Relaxed surfaces of Hf4SiC2 (Cmcm)

Miller indices refer to the conventional cell with roughly a = 3.4 Å, b = 11.1 Å, c = 11.6 Å. A slab's termination, or an adsorbate's site, needn't be the most stable one. Unless it was free, the lattice is the bulk crystal's, which may come from another functional.

A (130) slab (16 C, 32 Hf and 8 Si atoms), relaxed in r2SCAN:
56
Lattice="7.5119 0 0 0 11.5235 0 0 0 24.1012" pbc="T T F"
Si 7.32 8.643 7.302
Hf 2.393 8.643 7.697
Hf 5.156 7.029 7.928
Hf 5.156 10.256 7.928
C 2.97 6.518 8.125
C 2.97 10.767 8.125
C 5.91 0.71 8.478
C 5.91 5.052 8.478
Hf 0.645 5.845 8.483
Hf 0.645 11.44 8.483
Si 1.571 2.881 8.708
Hf 3.736 1.225 8.863
Hf 6.466 2.881 8.937
Hf 3.736 4.537 8.863
Si 5.032 8.643 10.039
Hf 0.146 8.643 10.071
Hf 2.852 7.036 10.354
Hf 2.852 10.249 10.354
C 0.633 6.46 10.588
C 0.633 10.826 10.588
Hf 5.914 5.774 10.837
Hf 5.914 11.511 10.837
C 3.673 0.712 11.03
C 3.673 5.05 11.03
Hf 1.472 1.277 11.278
Hf 1.472 4.485 11.278
Hf 4.212 2.881 11.477
Si 6.811 2.881 11.535
Si 2.722 8.643 12.566
Hf 5.321 8.643 12.624
Hf 0.549 7.039 12.823
Hf 0.549 10.246 12.823
C 5.86 6.474 13.071
C 5.86 10.811 13.071
Hf 3.619 0.013 13.264
Hf 3.619 5.749 13.264
C 1.388 0.698 13.514
C 1.388 5.064 13.514
Hf 6.68 1.275 13.747
Hf 6.68 4.487 13.747
Hf 1.875 2.881 14.03
Si 4.501 2.881 14.062
Hf 5.797 6.987 15.238
Hf 3.067 8.643 15.164
Hf 5.797 10.299 15.238
Si 0.45 8.643 15.393
Hf 1.376 0.084 15.618
Hf 1.376 5.678 15.618
C 3.623 6.472 15.623
C 3.623 10.814 15.623
C 6.563 0.756 15.977
C 6.563 5.005 15.977
Hf 4.376 1.267 16.173
Hf 4.376 4.494 16.173
Hf 7.14 2.881 16.404
Si 2.213 2.881 16.799

A (130) slab with F added as an adsorbate (16 C, 1 F, 32 Hf and 8 Si atoms), relaxed in r2SCAN with the first 28 atoms held:
57
Lattice="7.5119 0 0 0 11.5235 0 0 0 24.1012" pbc="T T F"
Si 7.32 8.643 6.052
Hf 2.393 8.643 6.447
Hf 5.156 7.029 6.678
Hf 5.156 10.256 6.678
C 2.97 6.518 6.875
C 2.97 10.767 6.875
C 5.91 0.71 7.228
C 5.91 5.052 7.228
Hf 0.645 5.845 7.233
Hf 0.645 11.44 7.233
Si 1.571 2.881 7.458
Hf 3.736 1.225 7.613
Hf 3.736 4.537 7.613
Hf 6.466 2.881 7.687
Hf 0.146 8.643 8.821
Si 5.032 8.643 8.789
Hf 2.852 7.036 9.104
Hf 2.852 10.249 9.104
C 0.633 6.46 9.338
C 0.633 10.826 9.338
Hf 5.914 5.774 9.587
Hf 5.914 11.511 9.587
C 3.673 0.712 9.78
C 3.673 5.05 9.78
Hf 1.472 1.277 10.028
Hf 1.472 4.485 10.028
Hf 4.212 2.881 10.227
Si 6.811 2.881 10.285
Si 2.72 8.642 11.319
Hf 5.317 8.643 11.378
Hf 0.547 7.038 11.572
Hf 0.547 10.247 11.572
C 5.861 6.475 11.827
C 5.861 10.81 11.827
Hf 3.62 0.024 12.019
Hf 3.62 5.738 12.019
C 1.381 0.697 12.262
C 1.381 5.064 12.262
Hf 6.671 1.279 12.497
Hf 6.671 4.482 12.497
Hf 1.864 2.881 12.764
Si 4.481 2.88 12.811
Hf 3.059 8.642 13.924
Hf 5.791 6.98 13.994
Hf 5.791 10.305 13.994
Si 0.445 8.642 14.146
Hf 1.383 0.108 14.371
Hf 1.383 5.653 14.371
C 3.62 6.468 14.387
C 3.619 10.817 14.387
C 6.579 0.745 14.696
C 6.579 5.016 14.696
Hf 4.387 1.277 14.934
Hf 4.387 4.484 14.933
Hf 7.127 2.88 15.182
Si 2.167 2.881 15.507
F 5.328 2.881 16.336

A (130) slab with F added as an adsorbate (16 C, 1 F, 32 Hf and 8 Si atoms), relaxed in r2SCAN with the first 28 atoms held:
57
Lattice="7.5119 0 0 0 11.5235 0 0 0 24.1012" pbc="T T F"
Si 7.32 8.643 6.052
Hf 2.393 8.643 6.447
Hf 5.156 7.029 6.678
Hf 5.156 10.256 6.678
C 2.97 6.518 6.875
C 2.97 10.767 6.875
C 5.91 0.71 7.228
C 5.91 5.052 7.228
Hf 0.645 5.845 7.233
Hf 0.645 11.44 7.233
Si 1.571 2.881 7.458
Hf 3.736 1.225 7.613
Hf 3.736 4.537 7.613
Hf 6.466 2.881 7.687
Hf 0.146 8.643 8.821
Si 5.032 8.643 8.789
Hf 2.852 7.036 9.104
Hf 2.852 10.249 9.104
C 0.633 6.46 9.338
C 0.633 10.826 9.338
Hf 5.914 5.774 9.587
Hf 5.914 11.511 9.587
C 3.673 0.712 9.78
C 3.673 5.05 9.78
Hf 1.472 1.277 10.028
Hf 1.472 4.485 10.028
Hf 4.212 2.881 10.227
Si 6.811 2.881 10.285
Si 2.725 8.643 11.331
Hf 5.323 8.642 11.373
Hf 0.546 7.042 11.57
Hf 0.545 10.243 11.57
C 5.869 6.483 11.835
C 5.869 10.802 11.835
Hf 3.621 0.004 12.013
Hf 3.621 5.757 12.013
C 1.384 0.702 12.259
C 1.385 5.06 12.259
Hf 6.673 1.264 12.496
Hf 6.674 4.498 12.496
Hf 1.863 2.881 12.77
Si 4.498 2.881 12.812
Hf 5.79 7.005 14.039
Hf 3.116 8.642 13.954
Hf 5.79 10.28 14.039
Si 0.499 8.643 14.071
C 3.578 6.392 14.319
C 3.578 10.892 14.319
Hf 1.374 0.071 14.354
Hf 1.374 5.69 14.354
C 6.551 0.749 14.724
C 6.55 5.012 14.723
Hf 4.366 1.276 14.923
Hf 4.366 4.485 14.923
Hf 7.128 2.881 15.133
F 4.936 8.642 15.278
Si 2.195 2.88 15.547

A (130) slab (20 C, 40 Hf and 10 Si atoms), relaxed in r2SCAN:
70
Lattice="7.5119 0 0 0 11.5235 0 0 0 26.5951" pbc="T T F"
Si 7.332 8.643 7.283
Hf 2.402 8.643 7.696
Hf 5.173 7.027 7.932
Hf 5.173 10.259 7.932
C 2.992 6.513 8.114
C 2.992 10.773 8.114
C 5.931 0.712 8.496
C 5.931 5.05 8.496
Hf 0.655 5.839 8.47
Hf 0.655 11.446 8.47
Si 1.583 2.881 8.693
Hf 3.751 1.232 8.858
Hf 3.751 4.53 8.858
Hf 6.486 2.881 8.977
Hf 0.167 8.643 10.048
Si 5.052 8.643 10.046
Hf 2.872 7.032 10.339
Hf 2.872 10.253 10.339
C 0.649 6.456 10.579
C 0.649 10.829 10.579
Hf 5.909 5.782 10.841
Hf 5.909 11.503 10.841
C 3.683 0.713 11.033
C 3.683 5.048 11.033
Hf 1.495 1.282 11.271
Hf 1.495 4.48 11.271
Hf 4.231 2.881 11.485
Si 6.839 2.881 11.594
Si 2.753 8.643 12.523
Hf 5.376 8.643 12.642
Hf 0.567 7.01 12.779
Hf 0.567 10.275 12.779
C 5.887 6.471 13.086
C 5.887 10.815 13.086
Hf 3.627 0 13.298
Hf 3.627 5.762 13.298
C 1.367 0.709 13.509
C 1.367 5.053 13.509
Hf 6.686 1.248 13.816
Hf 6.686 4.513 13.816
Hf 1.877 2.881 13.953
Si 4.5 2.881 14.072
Si 0.414 8.643 15.002
Hf 3.022 8.643 15.11
Hf 5.758 7.044 15.324
Hf 5.758 10.241 15.324
C 3.57 6.475 15.563
C 3.57 10.81 15.563
Hf 1.344 0.02 15.755
Hf 1.344 5.741 15.755
C 6.605 0.694 16.016
C 6.605 5.067 16.016
Hf 4.382 1.271 16.256
Hf 4.382 4.491 16.256
Si 2.201 2.881 16.549
Hf 7.086 2.881 16.547
Hf 0.768 8.643 17.618
Hf 3.502 6.994 17.737
Hf 3.502 10.292 17.737
Si 5.67 8.643 17.902
Hf 6.598 0.077 18.126
Hf 6.598 5.684 18.126
C 1.323 6.474 18.099
C 1.323 10.811 18.099
C 4.261 0.751 18.481
C 4.261 5.011 18.481
Hf 2.08 1.265 18.663
Hf 2.08 4.497 18.663
Hf 4.851 2.881 18.899
Si 7.434 2.881 19.312

A (023) slab (32 C, 64 Hf and 16 Si atoms), relaxed in r2SCAN:
112
Lattice="6.7573 0 0 1.6893 20.2358 0 0 0 27.63" pbc="T T F"
Hf 1.69 17.083 7.851
Hf 3.377 2.163 7.963
Hf 6.758 2.217 7.975
Hf 3.268 19.81 7.954
Hf 6.868 19.81 7.955
Hf 3.378 6.071 8.463
Hf 6.758 6.069 8.462
C 1.688 7.451 8.724
C 5.07 7.453 8.726
Si 1.701 3.909 9.041
Si 5.057 3.907 9.041
C 3.298 17.833 9.011
C 6.838 17.833 9.011
C 3.379 0.383 9.155
Si 1.691 14.297 9.167
C 6.757 0.461 9.267
Hf 3.382 9.043 9.284
Hf 6.753 9.044 9.281
Si 5.066 14.198 9.323
C 1.688 10.614 9.365
C 5.068 10.613 9.353
Hf 3.377 12.185 9.593
Hf 6.758 12.184 9.59
Hf 5.068 18.624 10.159
Hf 3.409 15.957 10.342
Hf 6.727 15.953 10.338
Hf 1.689 18.754 10.352
Hf 1.694 1.314 10.671
Hf 5.064 1.316 10.67
Hf 1.688 6.745 10.972
Hf 5.069 6.744 10.973
Hf 3.379 4.118 11.122
Hf 6.757 4.12 11.121
Hf 1.693 10.566 11.592
Hf 5.064 10.564 11.596
C 3.376 12.04 11.864
C 6.76 12.04 11.858
C 3.379 2.1 12.143
C 6.757 2.108 12.145
Si 3.379 8.452 12.1
Si 6.757 8.46 12.108
Hf 1.686 13.686 12.195
Hf 5.07 13.665 12.216
C 1.69 4.987 12.389
C 5.068 4.986 12.389
Si 3.409 18.885 12.404
Si 6.727 18.889 12.409
C 3.375 15.304 12.523
C 6.76 15.305 12.519
Hf 1.686 16.806 12.881
Hf 5.071 16.793 12.871
Hf 1.685 2.967 13.381
Hf 5.072 2.967 13.382
Hf 3.376 0.324 13.539
Hf 6.76 0.3 13.517
Hf 3.379 5.834 13.813
Hf 6.757 5.836 13.817
Hf 6.759 11.345 14.091
Hf 3.376 11.369 14.113
Hf 1.694 8.702 14.249
Hf 5.064 8.702 14.248
Hf 3.382 15.099 14.749
Hf 6.754 15.113 14.759
C 1.692 16.601 15.107
C 5.065 16.601 15.111
C 1.689 6.682 15.241
C 5.068 6.683 15.241
Si 1.659 13.02 15.226
Si 5.098 13.016 15.221
Hf 3.382 18.22 15.435
Hf 6.755 18.24 15.414
Si 3.379 3.21 15.522
Si 6.757 3.217 15.53
C 3.379 9.562 15.485
C 6.757 9.569 15.487
C 1.692 19.865 15.766
C 5.065 19.866 15.772
Hf 1.685 1.104 16.038
Hf 5.072 1.105 16.034
Hf 3.379 7.55 16.509
Hf 6.757 7.552 16.508
Hf 1.69 4.924 16.658
Hf 5.067 4.925 16.657
Hf 1.685 10.355 16.959
Hf 5.072 10.354 16.96
Hf 3.379 13.152 17.278
Hf 1.659 15.949 17.288
Hf 5.098 15.952 17.292
Hf 6.757 13.282 17.471
Hf 1.691 19.72 18.037
Hf 5.067 19.721 18.04
C 1.69 1.055 18.265
C 5.068 1.056 18.277
Hf 3.382 2.625 18.349
Hf 6.754 2.627 18.346
Si 6.759 17.707 18.307
C 3.379 11.208 18.363
C 6.757 11.286 18.475
Si 3.377 17.608 18.463
Si 1.678 7.761 18.589
Si 5.079 7.762 18.589
C 1.77 14.072 18.619
C 4.987 14.072 18.619
C 1.691 4.218 18.906
C 5.066 4.216 18.904
Hf 3.378 5.601 19.168
Hf 6.758 5.599 19.167
Hf 3.378 9.452 19.655
Hf 6.759 9.506 19.667
Hf 1.8 12.095 19.676
Hf 4.957 12.095 19.675
Hf 3.378 14.823 19.779

A (001) slab (4 C, 8 Hf and 2 Si atoms), relaxed in r2SCAN with the first 6 atoms held:
14
Lattice="3.3786 0 0 1.6893 5.5447 0 0 0 24.9001" pbc="T T F"
Hf 0 0 10.381
C 1.689 1.508 11.085
Hf 3.379 2.93 11.638
Hf 1.689 0.813 13.262
Si 1.689 4.344 13.262
Hf 3.379 2.93 14.885
Si 3.379 1.192 7.554
Hf 3.379 4.725 7.663
Hf 1.689 2.584 9.092
C 3.379 4.045 9.711
C 1.689 1.521 15.497
Hf 1.689 5.515 16.078
C 3.379 3.986 16.87
Hf 1.689 2.632 17.399

A (001) slab (8 C, 16 Hf and 4 Si atoms), relaxed in r2SCAN:
28
Lattice="3.3786 0 0 0 11.0895 0 0 0 26.5235" pbc="T T F"
Hf 0 4.724 7.645
Si 1.689 6.693 7.689
Hf 1.689 2.537 9.106
Hf 0 8.23 9.055
C 0 3.98 9.677
C 1.689 9.668 9.738
Hf 1.689 5.54 10.382
Hf 0 11.053 10.481
C 0 7.101 11.011
C 1.689 1.513 11.097
Hf 0 2.926 11.645
Hf 1.689 8.466 11.62
Hf 0 6.385 13.21
Hf 1.689 0.84 13.313
Si 1.689 4.354 13.251
Si 0 9.899 13.273
Hf 0 2.922 14.904
Hf 1.689 8.47 14.879
C 0 7.058 15.426
C 1.689 1.556 15.513
Hf 1.689 5.508 16.043
Hf 0 11.085 16.141
C 0 4.123 16.786
C 1.689 9.524 16.847
Hf 0 8.082 17.418
Hf 1.689 2.685 17.469
Si 0 1.149 18.835
Hf 1.689 10.269 18.879

A (012) slab (20 C, 40 Hf and 10 Si atoms), relaxed in r2SCAN with the first 28 atoms held:
70
Lattice="3.3786 0 0 0 24.9939 0 0 0 28.3354" pbc="T T F"
C 0 20.932 11.846
C 1.689 18.038 11.93
Si 0 14.631 12.613
Hf 1.689 2.478 12.791
Hf 1.689 6.268 12.931
C 0 7.785 13.096
Hf 0 19.045 13.076
Hf 1.689 9.448 13.166
C 0 11.111 13.236
Hf 1.689 21.945 13.166
Hf 0 24.845 13.256
Hf 1.689 12.627 13.401
Hf 1.689 16.418 13.541
Si 0 4.264 13.72
C 1.689 0.858 14.402
C 0 22.958 14.487
Si 1.689 19.551 15.169
Hf 0 7.398 15.348
Hf 0 11.189 15.488
Hf 1.689 23.965 15.633
Hf 0 1.871 15.723
C 1.689 12.705 15.653
Hf 0 14.368 15.723
Hf 1.689 4.771 15.812
C 1.689 16.031 15.793
Hf 0 17.548 15.958
Hf 0 21.338 16.098
Si 1.689 9.185 16.276
Si 0 4.739 7.702
Hf 1.689 17.568 7.783
Hf 1.689 21.522 7.823
C 0 22.922 7.922
C 0 1.142 8.172
Hf 1.689 2.731 8.236
Hf 0 14.991 8.157
Hf 1.689 24.576 8.282
Hf 1.689 6.5 8.598
Si 0 19.427 8.636
C 1.689 15.996 9.26
C 0 13.334 9.49
Si 1.689 9.641 10.088
Hf 0 22.508 10.236
Hf 0 1.359 10.407
C 1.689 2.846 10.496
Hf 1.689 14.17 10.544
Hf 0 4.508 10.633
Hf 0 17.117 10.575
C 1.689 6.142 10.725
Hf 1.689 19.919 10.684
Hf 0 7.739 10.836
Hf 0 11.517 10.892
Si 1.689 24.327 11.167
C 0 5.767 16.996
C 1.689 2.911 17.067
Si 0 24.469 17.69
Hf 1.689 12.369 17.86
Hf 1.689 19.305 18.048
Hf 1.689 16.164 18.125
Hf 0 3.929 18.236
Hf 1.689 6.922 18.194
C 0 17.723 18.182
Hf 0 9.693 18.301
C 0 20.959 18.413
Hf 1.689 1.337 18.533
Hf 1.689 22.362 18.498
Si 0 14.151 18.91
C 1.689 10.727 19.496
C 0 7.832 19.627
Hf 0 11.662 20.532
Hf 1.689 8.838 20.679

A (023) slab (16 C, 32 Hf and 8 Si atoms), relaxed in r2SCAN with the first 22 atoms held:
56
Lattice="3.3786 0 0 1.6893 20.2358 0 0 0 27.3037" pbc="T T F"
Hf 1.689 10.549 11.602
C 3.379 12.033 11.957
C 3.379 2.115 12.095
Si 3.379 8.462 12.13
Hf 1.689 13.674 12.236
Si 3.379 18.885 12.342
C 1.689 4.996 12.377
C 3.379 15.314 12.516
Hf 1.689 16.798 12.871
Hf 1.689 2.969 13.36
Hf 3.379 0.305 13.489
Hf 3.379 5.835 13.815
Hf 3.379 11.365 14.141
Hf 1.689 8.7 14.27
Hf 3.379 15.107 14.759
C 1.689 16.591 15.114
C 1.689 6.673 15.253
Si 1.689 13.02 15.288
Hf 3.379 18.232 15.394
Si 3.379 3.207 15.5
C 3.379 9.554 15.535
C 1.689 19.872 15.673
Hf 1.689 16.933 7.82
Hf 3.379 2.18 7.918
Hf 3.379 19.761 7.899
Hf 3.379 6.097 8.462
C 1.689 7.476 8.732
C 3.379 17.742 8.935
Si 1.689 3.912 9
Si 1.689 14.297 9.117
C 3.379 0.441 9.159
Hf 3.379 9.065 9.307
C 1.689 10.654 9.375
Hf 3.379 12.197 9.63
Hf 1.689 18.696 10.225
Hf 3.379 15.947 10.379
Hf 1.689 1.293 10.635
Hf 1.689 6.77 10.98
Hf 3.379 4.134 11.101
Hf 1.689 1.109 15.981
Hf 3.379 7.532 16.534
Hf 1.689 4.905 16.645
Hf 1.689 10.301 16.995
Hf 3.379 13.226 17.399
Hf 1.689 15.905 17.382
Hf 1.689 19.732 17.96
C 1.689 1.065 18.222
Hf 3.379 2.615 18.317
Si 3.379 17.709 18.273
C 3.379 11.253 18.437
C 1.689 13.926 18.547
Si 1.689 7.77 18.627
C 1.689 4.211 18.888
Hf 3.379 5.586 19.163
Hf 3.379 9.509 19.706
Hf 1.689 12.11 19.662

A (012) slab (20 C, 40 Hf and 10 Si atoms), relaxed in r2SCAN with the first 28 atoms held:
70
Lattice="3.3786 0 0 0 24.9939 0 0 0 28.5319" pbc="T T F"
C 0 3.277 11.752
Si 1.689 24.864 12.434
Hf 0 12.711 12.613
Hf 0 16.501 12.753
Hf 1.689 4.284 12.898
C 1.689 18.018 12.918
Hf 0 7.184 12.988
Hf 0 19.681 12.988
Hf 1.689 10.084 13.078
C 1.689 21.344 13.058
Hf 0 22.861 13.223
Hf 0 1.657 13.363
Si 1.689 14.498 13.541
C 0 11.091 14.224
C 1.689 8.197 14.308
Si 0 4.791 14.991
Hf 1.689 17.631 15.169
Hf 1.689 21.422 15.309
Hf 0 9.204 15.454
Hf 1.689 12.104 15.544
C 0 22.938 15.474
Hf 1.689 24.601 15.544
C 0 1.27 15.614
Hf 0 15.005 15.634
Hf 1.689 2.787 15.779
Hf 1.689 6.577 15.919
Si 0 19.418 16.098
C 1.689 16.011 16.78
Hf 0 2.814 7.646
Hf 1.689 0.218 8.007
Si 1.689 4.668 8.479
C 0 1.209 9.115
C 1.689 23.538 9.317
Si 0 19.836 10.059
Hf 1.689 7.677 10.157
Hf 1.689 11.665 10.219
C 0 13.06 10.3
Hf 0 24.368 10.379
Hf 1.689 2.291 10.452
Hf 0 5.153 10.483
C 0 16.28 10.533
Hf 1.689 17.872 10.617
Hf 1.689 14.731 10.654
Hf 1.689 21.724 10.725
Si 0 9.536 11.009
C 1.689 6.174 11.69
C 0 13.124 16.864
Si 1.689 9.73 17.541
Hf 0 22.572 17.671
Hf 0 1.358 17.94
C 1.689 2.922 17.995
Hf 1.689 14.135 18.023
Hf 0 4.519 18.053
Hf 0 17.009 18.125
C 1.689 6.185 18.218
Hf 1.689 19.864 18.176
Hf 0 7.721 18.29
Hf 0 11.531 18.484
Si 1.689 24.355 18.722
C 0 20.973 19.332
C 1.689 18.036 19.483
Si 0 14.597 20.086
Hf 1.689 21.911 20.341
Hf 1.689 6.358 20.419
Hf 1.689 9.492 20.38
C 0 7.778 20.553
Hf 0 19.1 20.619
C 0 11.081 20.804
Hf 1.689 12.504 20.897
Hf 1.689 16.463 20.931

A (112) slab (16 C, 32 Hf and 8 Si atoms), relaxed in r2SCAN:
56
Lattice="5.7964 0 0 1.9694 13.2126 0 0 0 26.1979" pbc="T T F"
Hf 0.935 1.359 7.623
Si 6.892 12.763 7.661
C 6.659 8.438 7.843
C 5.67 2.964 8.38
Hf 1.914 10.054 8.607
Hf 4.576 12.016 8.669
Hf 1.829 6.997 9.002
Hf 4.881 8.541 9.019
Hf 3.87 1.845 9.095
Hf 5.153 4.968 9.077
C 1.879 0.729 9.52
Si 2.674 4.551 9.751
C 2.842 8.522 10.18
Hf 0.855 2.558 10.345
C 5.79 6.86 10.287
Hf 1.995 12.82 10.314
Si 5.966 10.805 10.544
C 4.765 1.478 11.067
Hf 3.522 10.335 11.408
Hf 6.838 8.39 11.602
Hf 2.828 0.271 11.727
Hf 3.855 6.898 11.684
Hf 4.064 3.543 11.85
Hf 0.863 5.363 11.81
C 2.868 12.301 12.373
Si 1.732 2.979 12.869
Hf 5.646 0.961 13.059
C 4.767 5.27 13.124
C 1.902 6.925 13.074
Hf 6.819 11.233 13.139
Si 4.938 9.216 13.329
C 5.771 13.107 13.825
Hf 2.605 8.651 14.348
Hf 5.806 6.832 14.388
Hf 2.814 5.296 14.514
Hf 3.841 11.923 14.471
Hf 5.627 3.805 14.596
Hf 3.147 1.86 14.79
C 1.904 10.716 15.131
Si 0.703 1.39 15.654
C 0.88 5.335 15.911
Hf 5.814 9.637 15.853
Hf 6.644 12.587 15.884
C 3.827 3.673 16.018
Si 3.996 7.643 16.447
C 4.79 11.466 16.678
Hf 1.516 7.227 17.121
Hf 2.799 10.349 17.103
Hf 1.788 3.653 17.179
Hf 4.84 5.197 17.196
Hf 2.094 0.179 17.529
Hf 4.755 2.141 17.591
C 6.796 9.23 17.818
C 5.807 3.757 18.355
Si 7.543 12.645 18.537
Hf 5.734 10.836 18.575

A (133) slab (20 C, 40 Hf and 10 Si atoms), relaxed in r2SCAN with the first 28 atoms held:
70
Lattice="7.5119 0 0 -0.6736 13.7392 0 0 0 25.9719" pbc="T T F"
Hf 6.023 10.445 10.963
C 0.7 11.066 11.023
Hf 2.836 3.46 11.141
Hf 2.953 11.782 11.214
Hf 3.744 6.364 11.287
C 5.206 12.498 11.405
Hf -0.117 13.118 11.465
C 0.647 3.767 11.683
Si 2.741 0.9 12.103
Hf 5.367 0.839 12.197
Hf 5.906 4.233 12.26
Hf 6.446 7.627 12.322
Si 1.56 7.566 12.416
C 3.653 4.699 12.836
Hf 3.744 9.087 13.055
C 5.933 9.708 13.114
Hf 0.557 2.102 13.233
Hf 0.674 10.424 13.305
Hf 1.464 5.006 13.378
C 2.926 11.139 13.496
Hf 5.116 11.76 13.556
C 5.879 2.409 13.775
Si -0.212 13.281 14.195
Hf 2.414 13.22 14.289
Hf 3.627 2.875 14.351
Hf 4.166 6.269 14.414
Si 6.792 6.208 14.508
C 1.374 3.341 14.928
C 4.829 6.493 7.786
Si 6.126 10.636 8.125
Hf 2.816 6.919 8.345
Hf 3.601 10.532 8.263
C 0.735 7.331 8.885
Hf 0.775 11.821 8.929
C 2.999 12.478 8.884
Hf 4.96 4.808 8.998
Hf 6.082 7.719 8.958
C 0.696 0.139 9.326
Hf 5.236 13.11 9.297
Hf 2.851 0.682 9.439
C 2.871 5.19 9.635
Si 5.057 2.215 9.825
Hf 0.117 2.156 10.147
Hf 1.216 9.011 10.18
Hf 0.675 5.69 10.329
Si 3.879 8.901 10.273
C 5.9 6.029 10.651
Hf 1.431 7.748 15.077
C 3.649 8.349 15.176
Hf 5.814 0.71 15.316
Hf 5.905 9.075 15.336
Hf 6.66 3.674 15.481
C 0.619 9.798 15.577
Hf 2.831 10.389 15.662
C 3.67 1.037 15.967
Si 4.99 11.831 16.244
Hf 1.306 1.481 16.29
Hf 0.122 11.815 16.373
Hf 1.893 4.957 16.463
Si 4.473 4.898 16.773
C 6.578 1.982 16.878
Hf 6.682 6.448 17.166
C 1.323 6.984 17.263
Hf 3.596 7.756 17.291
Hf 2.791 13.061 17.38
Hf 4.556 2.356 17.486
C 5.849 8.383 17.703
Hf 0.56 9.061 17.661
Hf 5.265 10.323 18.307
Si 2.709 10.314 18.479

A (132) slab (20 C, 40 Hf and 10 Si atoms), relaxed in r2SCAN:
70
Lattice="7.5119 0 0 -2.953 12.5566 0 0 0 26.1032" pbc="T T F"
Hf 2.097 8.575 7.621
Si 3.861 0.689 7.916
Hf 1.319 0.624 8.084
C 0.065 9.069 8.11
C 0.729 2.641 8.395
Hf 6.017 2.004 8.538
C 5.249 4.091 8.595
Hf -0.112 4.633 8.594
Hf 2.971 3.324 8.697
Si 2.097 6.19 8.701
Hf 5.203 9.517 8.671
C 2.94 10.036 8.929
Hf 4.674 6.219 8.986
Hf 0.773 10.611 9.386
Hf -0.051 7.63 9.77
Hf 3.47 11.943 10.101
C 5.214 8.027 10.239
Si -1.433 11.859 10.313
Hf 3.729 0.964 10.702
C 5.943 1.585 10.707
Hf 0.646 2.362 10.833
Hf 2.942 8.604 10.812
C 2.929 3.068 10.877
Hf 5.151 3.689 10.893
Si -0.184 5.284 11.175
Hf 2.438 5.275 11.234
C 0.705 9.154 11.235
Hf -1.474 9.523 11.749
Hf 5.121 6.646 12.093
Hf 1.223 10.959 12.528
C 2.917 7.053 12.552
Si 3.833 10.91 12.554
C 3.644 0.585 12.962
Hf -1.494 12.519 13.007
Hf 5.906 1.325 13.052
C 0.656 2.065 13.141
Hf 2.842 2.688 13.096
Hf 0.674 7.604 13.052
Si 5.026 4.297 13.549
Hf 0.124 4.248 13.576
C -1.57 8.154 13.551
Hf 3.738 8.561 14.01
Hf 2.821 5.684 14.355
C 0.642 6.053 14.868
Hf -1.091 9.932 14.87
Si 1.532 9.923 14.928
Hf 3.708 11.518 15.21
C -1.582 12.139 15.226
Hf 3.654 0.288 15.27
Hf 5.917 6.603 15.291
C 5.869 1.066 15.396
Hf 0.571 1.686 15.402
Si 2.78 3.348 15.791
C 3.645 7.18 15.864
Hf 5.389 3.264 16.002
Hf 1.399 7.577 16.334
Hf 0.574 4.596 16.717
Hf 4.186 8.988 17.117
C 5.919 5.171 17.174
Hf 3.656 5.69 17.432
Si -0.75 9.017 17.402
Hf -1.624 11.883 17.406
Hf 1.459 10.574 17.509
C 3.61 11.116 17.508
Hf 5.795 0.647 17.566
C 3.571 0.009 17.708
Hf 2.981 2.027 18.019
C 1.282 6.138 17.993
Si 0.439 1.962 18.188
Hf -0.75 6.632 18.482

A (025) slab (20 C, 40 Hf and 10 Si atoms), relaxed in r2SCAN with the first 32 atoms held:
70
Lattice="3.3786 0 0 1.6893 30.0232 0 0 0 27.8552" pbc="T T F"
Si 1.689 0.7 11.614
Hf 1.689 23.389 11.685
Si 3.379 16.055 11.756
Hf 3.379 20.491 11.842
Hf 1.689 17.914 12.529
C 1.689 27.387 12.584
Hf 1.689 10.937 12.749
C 3.379 12.6 12.677
Hf 1.689 14.125 12.712
Hf 1.689 7.749 12.786
C 3.379 9.275 12.821
C 3.379 24.511 12.914
Hf 1.689 3.961 12.969
Hf 3.379 1.383 13.656
Si 3.379 5.82 13.742
Hf 3.379 28.509 13.813
Si 1.689 21.175 13.885
Hf 1.689 25.612 13.971
C 1.689 2.484 14.712
Hf 3.379 23.034 14.657
C 1.689 17.72 14.806
Hf 3.379 19.245 14.841
Hf 3.379 12.869 14.914
C 1.689 14.395 14.949
Hf 3.379 16.057 14.877
C 1.689 29.631 15.042
Hf 3.379 9.081 15.097
Hf 1.689 6.503 15.784
Hf 3.379 3.606 15.941
Si 1.689 10.94 15.87
Si 3.379 26.295 16.013
Hf 1.689 0.708 16.099
Si 3.379 5.792 7.709
Hf 1.689 3.832 8.404
Hf 1.689 7.631 8.441
C 3.379 2.242 8.481
Hf 3.379 27.63 8.536
C 1.689 29.033 8.51
Hf 1.689 0.692 8.73
Hf 3.379 23.655 8.832
Hf 1.689 21.116 9.408
Si 1.689 25.591 9.508
Si 1.689 10.916 9.647
C 3.379 22.213 10.428
Hf 3.379 12.735 10.537
C 1.689 4.143 10.647
Hf 3.379 5.812 10.644
C 1.689 7.461 10.588
Hf 3.379 9.059 10.571
Hf 3.379 2.651 10.682
C 1.689 19.577 10.876
Hf 1.689 28.825 10.856
Hf 3.379 26.274 11.512
Hf 1.689 28.211 16.663
Hf 1.689 21.172 16.792
C 3.379 7.551 16.888
C 3.379 19.613 17.048
C 3.379 22.85 16.999
Hf 1.689 24.256 16.968
Hf 1.689 18.05 17.115
C 1.689 4.741 17.218
Hf 1.689 14.219 17.184
Hf 3.379 11.583 17.857
Hf 1.689 8.782 18.04
Si 3.379 16.103 18.056
Hf 3.379 5.809 18.222
C 1.689 12.725 18.941
C 3.379 9.864 19.347
Hf 3.379 13.743 19.905
Hf 1.689 10.968 20.306
